Relaxed crystal structures

MnSn4 (Im-3m), relaxed in r2SCAN:
{"group": "Im-3m", "cell": {"a": 6.375}, "sites": [["Mn", "2a", 0, 0, 0], ["Sn", "8c", 0.25, 0.25, 0.25]]}
